Relaxed structures: P42/mnm MgF2(110) on P42/mnm SnO2(101)

4 cells of MgF2(110) on 3 of SnO2(101), with [1-11] along [1-1-1]; the film is strained by +5.0% and −0.9% in the plane and −0.7% along its normal. The learned potential PET-MAD placed the film on the substrate, for up to three pairs of terminations. DFT then relaxed up to 6 Å on each side of the interface, with the rest of the substrate held and the rest of the film rigid, and the same atoms of each slab alone.

The interface (96 F, 48 Mg, 84 O and 42 Sn atoms), relaxed in r2SCAN+rVV10:
270
Lattice="4.7519 5.7317 0 -9.5039 5.7317 0 0 0 50.4" pbc="T T F"
O -3.258 3.852 6.622
O 1.494 3.851 6.622
O -8.627 6.72 6.624
O -3.876 6.72 6.624
O 0.876 6.72 6.624
O -3.258 9.583 6.622
Sn -2.557 2.227 7.496
Sn -4.57 5.092 7.496
Sn 0.182 5.092 7.496
Sn -7.309 7.959 7.496
Sn -2.557 7.959 7.496
Sn -4.57 10.824 7.496
O -0.912 3.379 8.197
O -6.218 6.245 8.194
O -1.466 6.245 8.194
O 3.286 6.245 8.194
O -5.663 9.11 8.197
O -0.912 9.11 8.197
O -3.297 2.027 9.377
O 1.455 2.027 9.377
O -3.832 4.892 9.378
O 0.92 4.892 9.378
O -3.297 7.759 9.377
O -3.832 10.623 9.378
Sn -4.784 3.222 10.104
Sn -0.032 3.222 10.104
Sn -7.097 6.088 10.103
Sn -2.345 6.088 10.103
Sn 2.407 6.088 10.103
Sn -4.784 8.953 10.104
O -0.927 1.568 10.924
O -6.204 4.433 10.922
O -1.452 4.433 10.922
O 3.3 4.433 10.922
O -5.679 7.3 10.924
O -0.927 7.299 10.924
O -3.828 3.098 11.951
O 0.923 3.098 11.951
O -8.052 5.964 11.951
O -3.3 5.964 11.951
O 1.452 5.964 11.951
O -3.828 8.829 11.951
Sn 0 1.436 12.763
Sn -7.128 4.302 12.763
Sn -2.376 4.302 12.763
Sn 2.376 4.302 12.763
Sn -4.752 7.168 12.763
Sn 0 7.168 12.763
O -1.452 2.64 13.576
O -5.676 5.506 13.576
O -0.923 5.506 13.576
O 3.828 5.506 13.576
O -6.204 8.372 13.576
O -1.452 8.372 13.576
O 0.923 1.306 14.608
O -3.3 4.172 14.608
O 1.452 4.172 14.608
O -3.828 7.037 14.608
O 0.924 7.037 14.608
O -3.3 9.903 14.608
Sn -2.376 2.51 15.42
Sn -4.752 5.376 15.42
Sn 0 5.376 15.42
Sn -7.128 8.242 15.42
Sn -2.376 8.242 15.42
Sn -4.752 11.107 15.42
O -5.676 3.714 16.233
O -0.923 3.714 16.233
O -6.204 6.58 16.233
O -1.452 6.58 16.233
O 3.3 6.58 16.233
O -5.676 9.446 16.233
O -3.3 2.38 17.265
O 1.452 2.38 17.265
O -8.58 5.246 17.265
O -3.828 5.246 17.265
O 0.924 5.246 17.265
O -3.3 8.111 17.265
Sn -4.752 3.584 18.078
Sn 0 3.584 18.078
Sn -7.128 6.45 18.078
Sn -2.376 6.45 18.078
Sn 2.376 6.45 18.078
Sn -4.752 9.316 18.078
O -0.923 1.922 18.89
O -6.204 4.788 18.89
O -1.452 4.788 18.89
O 3.3 4.788 18.89
O -5.676 7.654 18.89
O -0.923 7.654 18.89
O 0.943 3.425 19.885
O -3.799 3.455 19.908
O -8.074 6.297 19.899
O -3.314 6.312 19.914
O 1.439 6.313 19.902
O -3.819 9.18 19.918
Sn 0.026 1.792 20.733
Sn -7.156 4.669 20.734
Sn -2.392 4.671 20.741
Sn 2.336 4.655 20.724
Sn -4.733 7.528 20.733
Sn 0.045 7.541 20.721
O -5.704 5.88 21.526
O -0.965 5.926 21.504
O 3.757 5.907 21.527
O -6.183 8.747 21.496
O -1.408 8.759 21.485
O -1.387 3.047 21.553
O 1.011 1.53 22.532
O 1.308 4.442 22.486
O -3.293 4.51 22.623
O -3.808 7.36 22.595
O 0.949 7.411 22.585
O -3.284 10.202 22.623
Sn -0.129 5.653 23.334
Sn -7.07 8.525 23.327
Sn -2.217 8.54 23.322
Sn -2.247 2.785 23.378
Sn 4.634 5.642 23.352
Sn -4.838 5.695 23.357
O -5.527 4.014 24.234
O -1.512 6.89 24.213
O -5.912 9.916 24.185
O -1.089 1.448 24.34
O -1.165 4.225 24.346
O -6.133 6.963 24.281
F 1.175 6.128 24.755
F 1.247 3.203 24.913
F -3.213 8.529 25.136
F -8.629 5.552 25.195
F -4.111 5.87 25.743
F -3.028 3.033 25.883
Mg -2.334 6.964 26.126
Mg -4.883 3.922 26.204
Mg -0.068 1.11 26.343
Mg -1.151 4.028 26.297
Mg -6.053 6.843 26.318
Mg 2.356 3.989 26.372
Mg 1.206 6.795 26.511
F -0.545 7.745 26.539
F -5.412 8.77 26.544
Mg -3.662 9.757 26.547
F -6.547 4.886 26.601
F 2.96 5.887 26.591
F 0.535 4.883 26.763
F -7.776 7.598 26.782
F -1.959 5.445 27.364
F -0.768 2.551 27.478
F -2.98 8.202 27.591
F -4.264 11.156 27.693
F -4.597 4.028 28.224
F -5.761 6.831 28.296
F 2.421 3.993 28.36
F 1.302 6.952 28.389
Mg -0.553 2.567 29.549
F -7.087 4.513 29.537
F 0.01 4.548 29.514
Mg -5.289 5.413 29.549
Mg -1.745 5.441 29.524
F -1.147 7.393 29.527
Mg -6.477 8.274 29.535
F 1.215 1.673 29.567
Mg -4.112 2.594 29.591
F -2.313 3.493 29.552
Mg -8.874 5.435 29.609
Mg 1.84 5.425 29.587
F -3.494 6.306 29.598
F 3.615 6.355 29.62
Mg -2.936 8.271 29.567
F -4.687 9.183 29.588
F -4.712 3.992 30.841
F 2.416 3.992 30.841
F -5.9 6.858 30.841
F 1.228 6.858 30.841
F -0.551 2.562 31.534
F -8.867 5.428 31.534
F -1.739 5.428 31.534
F -2.927 8.293 31.534
Mg 0.041 1.128 32.799
F -2.937 3.096 32.797
Mg -4.71 3.994 32.798
Mg -1.147 3.993 32.799
Mg 2.417 3.994 32.798
F -6.484 4.891 32.8
F 0.644 4.891 32.8
F -4.125 5.962 32.797
F 3.003 5.962 32.797
Mg -5.899 6.86 32.798
Mg -2.335 6.859 32.799
Mg 1.229 6.86 32.798
F -7.672 7.757 32.8
F -0.544 7.757 32.8
F -5.313 8.828 32.797
Mg -3.523 9.725 32.799
F -0.554 2.559 34.063
F -8.87 5.425 34.063
F -1.742 5.425 34.063
F -2.93 8.291 34.063
F -4.708 3.995 34.756
F 2.419 3.995 34.756
F -5.896 6.861 34.756
F 1.231 6.861 34.756
F 1.221 1.663 36.018
Mg -4.117 2.561 36.02
Mg -0.553 2.561 36.02
F -2.326 3.458 36.021
F -7.095 4.529 36.018
F 0.033 4.529 36.018
Mg -8.869 5.427 36.02
Mg -5.305 5.426 36.02
Mg -1.741 5.427 36.02
Mg 1.823 5.426 36.02
F -3.514 6.324 36.021
F 3.614 6.324 36.021
F -1.155 7.395 36.018
Mg -6.493 8.292 36.02
Mg -2.928 8.293 36.02
F -4.701 9.19 36.021
F -4.712 3.992 37.285
F 2.416 3.992 37.285
F -5.9 6.858 37.285
F 1.228 6.858 37.285
F -0.551 2.562 37.978
F -8.867 5.428 37.978
F -1.739 5.428 37.978
F -2.927 8.293 37.978
Mg 0.039 1.127 39.214
Mg -1.149 3.993 39.214
Mg -2.336 6.859 39.214
Mg -3.524 9.725 39.214
F -2.934 3.103 39.255
Mg -4.713 3.994 39.289
Mg 2.415 3.994 39.289
F -6.492 4.885 39.257
F 0.636 4.885 39.257
F -4.122 5.969 39.255
F 3.006 5.969 39.255
Mg -5.901 6.86 39.289
Mg 1.227 6.86 39.289
F -7.68 7.751 39.257
F -0.552 7.751 39.257
F -5.31 8.835 39.255
F -0.554 2.559 40.498
F -8.87 5.425 40.498
F -1.742 5.425 40.498
F -2.93 8.29 40.498
F -4.705 3.996 41.251
F 2.422 3.996 41.251
F -5.894 6.862 41.251
F 1.234 6.862 41.251
Mg -0.554 2.562 42.405
Mg -8.87 5.428 42.405
Mg -1.742 5.428 42.405
Mg -2.93 8.293 42.405
F 1.164 1.641 42.605
F -2.269 3.483 42.61
F -7.152 4.507 42.605
F -0.024 4.507 42.605
F -3.457 6.349 42.61
F 3.671 6.349 42.61
F -1.212 7.372 42.605
F -4.645 9.215 42.61
Mg -4.117 2.562 42.653
Mg -5.305 5.428 42.653
Mg 1.823 5.428 42.653
Mg -6.493 8.293 42.653
F -4.715 3.992 43.778
F 2.413 3.992 43.778
F -5.903 6.858 43.778
F 1.225 6.858 43.778

The strained slab of P42/mnm MgF2(110) alone (96 F and 48 Mg atoms), relaxed in r2SCAN+rVV10:
144
Lattice="4.7519 5.7317 0 -9.5039 5.7317 0 0 0 32" pbc="T T F"
F -0.55 2.564 6.638
F -8.866 5.429 6.638
F -1.738 5.429 6.638
F -2.926 8.295 6.638
Mg 0.044 1.131 7.747
Mg -1.144 3.997 7.747
Mg -2.332 6.863 7.747
Mg -3.52 9.728 7.747
F -2.99 3.076 7.81
F -6.425 4.917 7.809
F 0.703 4.917 7.809
F -4.178 5.942 7.81
F 2.95 5.942 7.81
F -7.613 7.783 7.809
F -0.485 7.783 7.809
F -5.366 8.807 7.81
Mg -4.707 3.997 8
Mg 2.421 3.997 8
Mg -5.895 6.862 8
Mg 1.232 6.862 8
F -0.549 2.564 9.161
F -8.865 5.43 9.161
F -1.737 5.43 9.161
F -2.925 8.296 9.161
F -4.706 3.997 9.912
F 2.422 3.997 9.912
F -5.894 6.863 9.912
F 1.234 6.863 9.912
Mg -0.548 2.564 11.121
Mg -8.864 5.43 11.121
Mg -1.736 5.43 11.121
Mg -2.924 8.296 11.121
F 1.232 1.673 11.159
Mg -4.112 2.564 11.194
F -2.328 3.455 11.16
F -7.084 4.538 11.159
F 0.044 4.538 11.159
Mg -5.3 5.43 11.194
Mg 1.828 5.43 11.194
F -3.516 6.321 11.16
F 3.612 6.321 11.16
F -1.144 7.404 11.159
Mg -6.488 8.295 11.194
F -4.704 9.187 11.16
F -4.707 3.996 12.431
F 2.421 3.996 12.431
F -5.895 6.862 12.431
F 1.233 6.862 12.431
F -0.546 2.566 13.124
F -8.861 5.432 13.124
F -1.734 5.432 13.124
F -2.921 8.297 13.124
Mg 0.046 1.132 14.388
F -2.932 3.1 14.386
Mg -4.705 3.998 14.388
Mg -1.142 3.997 14.388
Mg 2.422 3.998 14.388
F -6.478 4.895 14.389
F 0.65 4.895 14.389
F -4.12 5.966 14.386
F 3.008 5.966 14.386
Mg -5.893 6.864 14.388
Mg -2.33 6.863 14.388
Mg 1.234 6.864 14.388
F -7.666 7.761 14.389
F -0.538 7.761 14.389
F -5.308 8.832 14.386
Mg -3.518 9.729 14.388
F -0.549 2.563 15.652
F -8.865 5.429 15.652
F -1.737 5.429 15.652
F -2.925 8.295 15.652
F -4.703 3.999 16.345
F 2.425 3.999 16.345
F -5.891 6.865 16.345
F 1.236 6.865 16.345
F 1.226 1.667 17.608
Mg -4.112 2.564 17.61
Mg -0.548 2.565 17.61
F -2.321 3.462 17.61
F -7.09 4.533 17.608
F 0.038 4.533 17.608
Mg -8.863 5.431 17.61
Mg -5.3 5.43 17.61
Mg -1.736 5.431 17.61
Mg 1.828 5.43 17.61
F -3.508 6.328 17.61
F 3.62 6.328 17.61
F -1.15 7.399 17.608
Mg -6.487 8.296 17.61
Mg -2.923 8.297 17.61
F -4.696 9.194 17.61
F -4.707 3.996 18.874
F 2.421 3.996 18.874
F -5.895 6.862 18.874
F 1.233 6.862 18.874
F -0.546 2.566 19.567
F -8.861 5.432 19.567
F -1.734 5.432 19.567
F -2.921 8.297 19.567
Mg 0.045 1.131 20.803
F -2.929 3.107 20.844
Mg -1.143 3.997 20.803
F -6.487 4.889 20.846
F 0.641 4.889 20.846
F -4.117 5.973 20.844
F 3.011 5.973 20.844
Mg -2.331 6.863 20.803
F -7.675 7.755 20.846
F -0.547 7.755 20.846
F -5.304 8.839 20.844
Mg -3.519 9.729 20.803
Mg -4.708 3.998 20.878
Mg 2.42 3.998 20.878
Mg -5.896 6.864 20.878
Mg 1.232 6.864 20.878
F -0.549 2.563 22.087
F -8.865 5.429 22.087
F -1.737 5.429 22.087
F -2.925 8.294 22.087
F -4.7 4 22.841
F 2.428 4 22.841
F -5.888 6.866 22.841
F 1.239 6.866 22.841
Mg -0.549 2.566 23.994
Mg -8.865 5.432 23.994
Mg -1.737 5.432 23.994
Mg -2.925 8.297 23.994
F 1.169 1.645 24.195
Mg -4.112 2.566 24.242
F -2.264 3.487 24.199
F -7.147 4.511 24.195
F -0.019 4.511 24.195
Mg -5.3 5.431 24.242
Mg 1.828 5.431 24.242
F -3.451 6.353 24.199
F 3.676 6.353 24.199
F -1.207 7.376 24.195
Mg -6.488 8.297 24.242
F -4.639 9.219 24.199
F -4.71 3.996 25.367
F 2.418 3.996 25.367
F -5.898 6.862 25.367
F 1.23 6.862 25.367
